Relaxed surfaces of AlFe7 (Im-3m)

Miller indices refer to the conventional cell with roughly a = 5.8 Å. A slab's termination, or an adsorbate's site, needn't be the most stable one. Unless it was free, the lattice is the bulk crystal's, which may come from another functional.

A (110) slab (3 Al and 21 Fe atoms, net moment 55.4 μB), relaxed in r2SCAN with the first 8 atoms held:
24
Lattice="4.984 0 0 -1.6613 4.699 0 0 0 24.3135" pbc="T T F"
Al 0 0 11.139
Fe 2.492 0 11.139
Fe -0.831 2.349 11.139
Fe 1.661 2.349 11.139
Fe 0.831 1.175 13.174
Fe 3.323 1.175 13.174
Fe 0 3.524 13.174
Fe 2.492 3.524 13.174
Al 1.661 2.349 6.819
Fe 0 0 7.061
Fe 2.492 0 7.216
Fe -0.831 2.349 7.216
Fe 0.845 1.194 9.063
Fe 3.34 1.163 9.144
Fe -0.017 3.536 9.144
Fe 2.478 3.505 9.063
Fe 0 0 15.213
Fe 2.492 0 15.198
Fe -0.831 2.349 15.198
Al 1.661 2.349 15.254
Fe 3.273 1.21 17.161
Fe 0.05 3.489 17.161
Fe 0.774 1.095 17.281
Fe 2.548 3.604 17.281

A (100) slab (4 Al and 28 Fe atoms, net moment 75.3 μB), relaxed in r2SCAN with the first 16 atoms held:
32
Lattice="5.755 0 0 0 5.755 0 0 0 24.2113" pbc="T T F"
Fe 0 0 9.948
Fe 2.878 0 9.948
Fe 0 2.878 9.948
Al 2.878 2.878 9.948
Fe 1.439 1.439 11.386
Fe 4.316 1.439 11.386
Fe 1.439 4.316 11.386
Fe 4.316 4.316 11.386
Al 0 0 12.825
Fe 2.878 0 12.825
Fe 0 2.878 12.825
Fe 2.878 2.878 12.825
Fe 1.439 1.439 14.264
Fe 4.316 1.439 14.264
Fe 1.439 4.316 14.264
Fe 4.316 4.316 14.264
Al 0 0 7.027
Fe 2.878 0 7.146
Fe 0 2.878 7.146
Fe 2.878 2.878 7.21
Fe 1.434 1.434 8.478
Fe 4.321 1.434 8.478
Fe 1.434 4.321 8.478
Fe 4.321 4.321 8.478
Fe 0 0 15.629
Fe 2.878 0 15.741
Fe 0 2.878 15.741
Al 2.878 2.878 15.824
Fe 1.308 1.308 17.144
Fe 4.447 1.308 17.144
Fe 1.308 4.447 17.144
Fe 4.447 4.447 17.144

A (310) slab (6 Al and 42 Fe atoms, net moment 112.3 μB), relaxed in r2SCAN with the first 16 atoms held:
48
Lattice="5.755 0 0 -2.8775 9.0995 0 0 0 24.1494" pbc="T T F"
Fe 1.439 1.82 10.71
Fe 4.316 1.82 10.71
Fe 0 6.37 10.71
Fe 2.878 6.37 10.71
Fe 0 0 11.62
Al 2.878 0 11.62
Fe -1.439 4.55 11.62
Fe 1.439 4.55 11.62
Fe 0 2.73 12.53
Fe 2.878 2.73 12.53
Fe -1.439 7.28 12.53
Fe 1.439 7.28 12.53
Fe 1.439 0.91 13.44
Fe 4.316 0.91 13.44
Fe 0 5.46 13.44
Al 2.878 5.46 13.44
Fe 1.495 0.163 7.185
Fe 4.26 0.163 7.185
Fe 0 4.562 7.219
Fe 2.878 4.563 7.171
Al 2.878 7.258 7.722
Fe 1.488 2.693 7.937
Fe 4.267 2.693 7.937
Fe 0 7.308 7.937
Fe 0 0.937 8.896
Fe -1.459 5.481 8.879
Fe 1.459 5.481 8.879
Fe 2.878 0.902 8.958
Al 0 3.637 9.769
Fe 2.878 3.635 9.804
Fe -1.466 8.161 9.765
Fe 1.466 8.161 9.765
Fe 1.427 3.633 14.345
Fe 4.328 3.633 14.345
Fe 0 8.202 14.339
Fe 2.878 8.19 14.36
Al 0 1.798 15.289
Fe 2.878 1.803 15.255
Fe -1.419 6.359 15.261
Fe 1.419 6.359 15.261
Fe 2.878 4.544 16.129
Fe 0 4.492 16.184
Fe -1.414 9.065 16.221
Fe 1.414 9.065 16.221
Fe 1.564 2.7 17.034
Fe 4.191 2.7 17.034
Fe 2.878 7.166 16.968
Al 0 7.164 17.105

A (211) slab (5 Al and 35 Fe atoms, net moment 92.9 μB), relaxed in r2SCAN with the first 16 atoms held:
40
Lattice="4.984 0 0 0 8.1388 0 0 0 24.7126" pbc="T T F"
Fe 0.831 2.035 10.594
Fe 3.323 2.035 10.594
Fe 0.831 6.104 10.594
Fe 3.323 6.104 10.594
Al 1.661 0 11.769
Fe 4.153 0 11.769
Fe 1.661 4.069 11.769
Fe 4.153 4.069 11.769
Fe 0 2.035 12.944
Fe 2.492 2.035 12.944
Fe 0 6.104 12.944
Fe 2.492 6.104 12.944
Fe 0.831 0 14.118
Fe 3.323 0 14.118
Fe 0.831 4.069 14.118
Al 3.323 4.069 14.118
Al 3.071 0 6.984
Fe 0.801 4.069 7.027
Fe 0.576 0 7.209
Fe 3.292 4.069 7.232
Fe 1.676 2.049 8.204
Fe 4.194 1.96 8.195
Fe 1.676 6.09 8.204
Fe 4.194 6.179 8.195
Fe 2.477 0 9.404
Fe 2.472 4.069 9.424
Al 4.957 4.069 9.397
Fe 4.979 0 9.483
Fe 1.684 2.042 15.274
Fe 4.181 2.003 15.286
Fe 1.684 6.097 15.274
Fe 4.181 6.136 15.286
Fe 4.947 4.069 16.419
Fe 2.463 0 16.457
Fe 2.447 4.069 16.528
Al 4.956 0 16.652
Fe 3.467 2.026 17.534
Fe 1.002 2.175 17.536
Fe 1.002 5.964 17.536
Fe 3.467 6.113 17.534

A (321) slab (7 Al and 49 Fe atoms, net moment 130.2 μB), relaxed in r2SCAN with the first 20 atoms held:
56
Lattice="4.984 0 0 -1.6613 12.4323 0 0 0 24.9067" pbc="T T F"
Fe 1.661 0.888 10.915
Fe 4.153 0.888 10.915
Fe 0.831 7.104 10.915
Al 3.323 7.104 10.915
Fe 1.661 4.884 11.684
Fe 4.153 4.884 11.684
Fe 0.831 11.1 11.684
Fe 3.323 11.1 11.684
Al 0 2.664 12.453
Fe 2.492 2.664 12.453
Fe -0.831 8.88 12.453
Fe 1.661 8.88 12.453
Fe 0.831 0.444 13.222
Fe 3.323 0.444 13.222
Fe 0 6.66 13.222
Fe 2.492 6.66 13.222
Fe 0.831 4.44 13.991
Fe 3.323 4.44 13.991
Al 0 10.656 13.991
Fe 2.492 10.656 13.991
Fe 2.475 12.077 7.049
Fe -0.014 11.982 7.252
Al 1.386 3.586 7.751
Fe 0.779 9.726 7.852
Fe 3.266 9.885 7.905
Fe 3.874 3.546 7.97
Fe -0.803 7.593 8.532
Fe 0.009 1.363 8.588
Fe 2.525 1.444 8.589
Fe 1.682 7.537 8.678
Fe 2.525 5.262 9.321
Fe 0.019 5.34 9.351
Fe -0.849 11.575 9.402
Al 1.637 11.578 9.359
Fe 0.823 3.124 10.138
Fe -0.007 9.323 10.137
Fe 2.483 9.337 10.143
Fe 3.324 3.104 10.219
Fe 1.651 2.206 14.715
Fe 0.86 8.409 14.749
Fe 3.349 8.449 14.738
Fe 4.142 2.214 14.807
Fe 2.548 0.031 15.523
Fe 4.092 6.224 15.517
Fe -1.619 12.406 15.498
Al 1.593 6.169 15.695
Fe 2.495 3.869 16.205
Fe 0.008 3.983 16.286
Fe 1.635 10.21 16.255
Fe -0.86 10.193 16.356
Fe 0.894 1.718 16.949
Fe 0.139 8.004 16.965
Fe 2.658 8.131 16.974
Al 3.396 1.78 17.31
Fe 2.711 11.888 17.705
Fe 0.203 12.027 17.72

A (411) slab (8 Al and 56 Fe atoms, net moment 149.8 μB), relaxed in r2SCAN with the first 24 atoms held:
64
Lattice="8.1388 0 0 -4.0694 8.6325 0 0 0 24.3135" pbc="T T F"
Fe 2.035 1.439 10.461
Fe 6.104 1.439 10.461
Al 0 5.755 10.461
Fe 4.069 5.755 10.461
Fe 0 3.357 11.139
Fe 4.069 3.357 11.139
Fe -2.035 7.673 11.139
Fe 2.035 7.673 11.139
Al 0 0.959 11.818
Fe 4.069 0.959 11.818
Fe -2.035 5.275 11.818
Fe 2.035 5.275 11.818
Fe 2.035 2.878 12.496
Fe 6.104 2.878 12.496
Fe 0 7.194 12.496
Fe 4.069 7.194 12.496
Fe 2.035 0.48 13.174
Fe 6.104 0.48 13.174
Fe 0 4.796 13.174
Al 4.069 4.796 13.174
Fe 0 2.398 13.852
Fe 4.069 2.398 13.852
Fe -2.035 6.714 13.852
Fe 2.035 6.714 13.852
Fe 4.069 0.487 7.1
Fe 0 0.801 7.139
Fe -1.988 4.964 7.174
Fe 1.988 4.964 7.174
Al 4.069 6.795 7.618
Fe 1.964 2.462 7.75
Fe 6.175 2.462 7.75
Fe 0 6.719 7.818
Fe 2.027 0.018 8.358
Fe 6.112 0.018 8.358
Fe 0 4.242 8.361
Fe 4.069 4.365 8.37
Al 4.069 1.956 9.102
Fe -2.065 6.256 9.125
Fe 2.065 6.256 9.125
Fe 0 1.912 9.176
Fe 2.043 3.838 9.775
Fe 6.095 3.838 9.775
Fe 4.069 8.142 9.751
Fe 0 8.164 9.756
Fe 0 0.011 14.511
Fe -1.991 4.31 14.548
Fe 1.991 4.31 14.548
Al 0 8.622 14.554
Fe 2.043 1.891 15.177
Fe 6.095 1.891 15.177
Fe 0 6.21 15.213
Fe 4.069 6.231 15.189
Fe 4.069 3.839 15.852
Fe -2.063 8.176 15.963
Fe 2.063 8.176 15.963
Al 0 3.86 16.112
Fe -2.096 5.718 16.508
Fe 2.096 5.718 16.508
Fe 0 1.326 16.559
Fe 4.069 1.458 16.585
Fe 0 7.588 17.109
Fe 2.19 3.091 17.171
Fe 5.949 3.091 17.171
Al 4.069 7.492 17.26
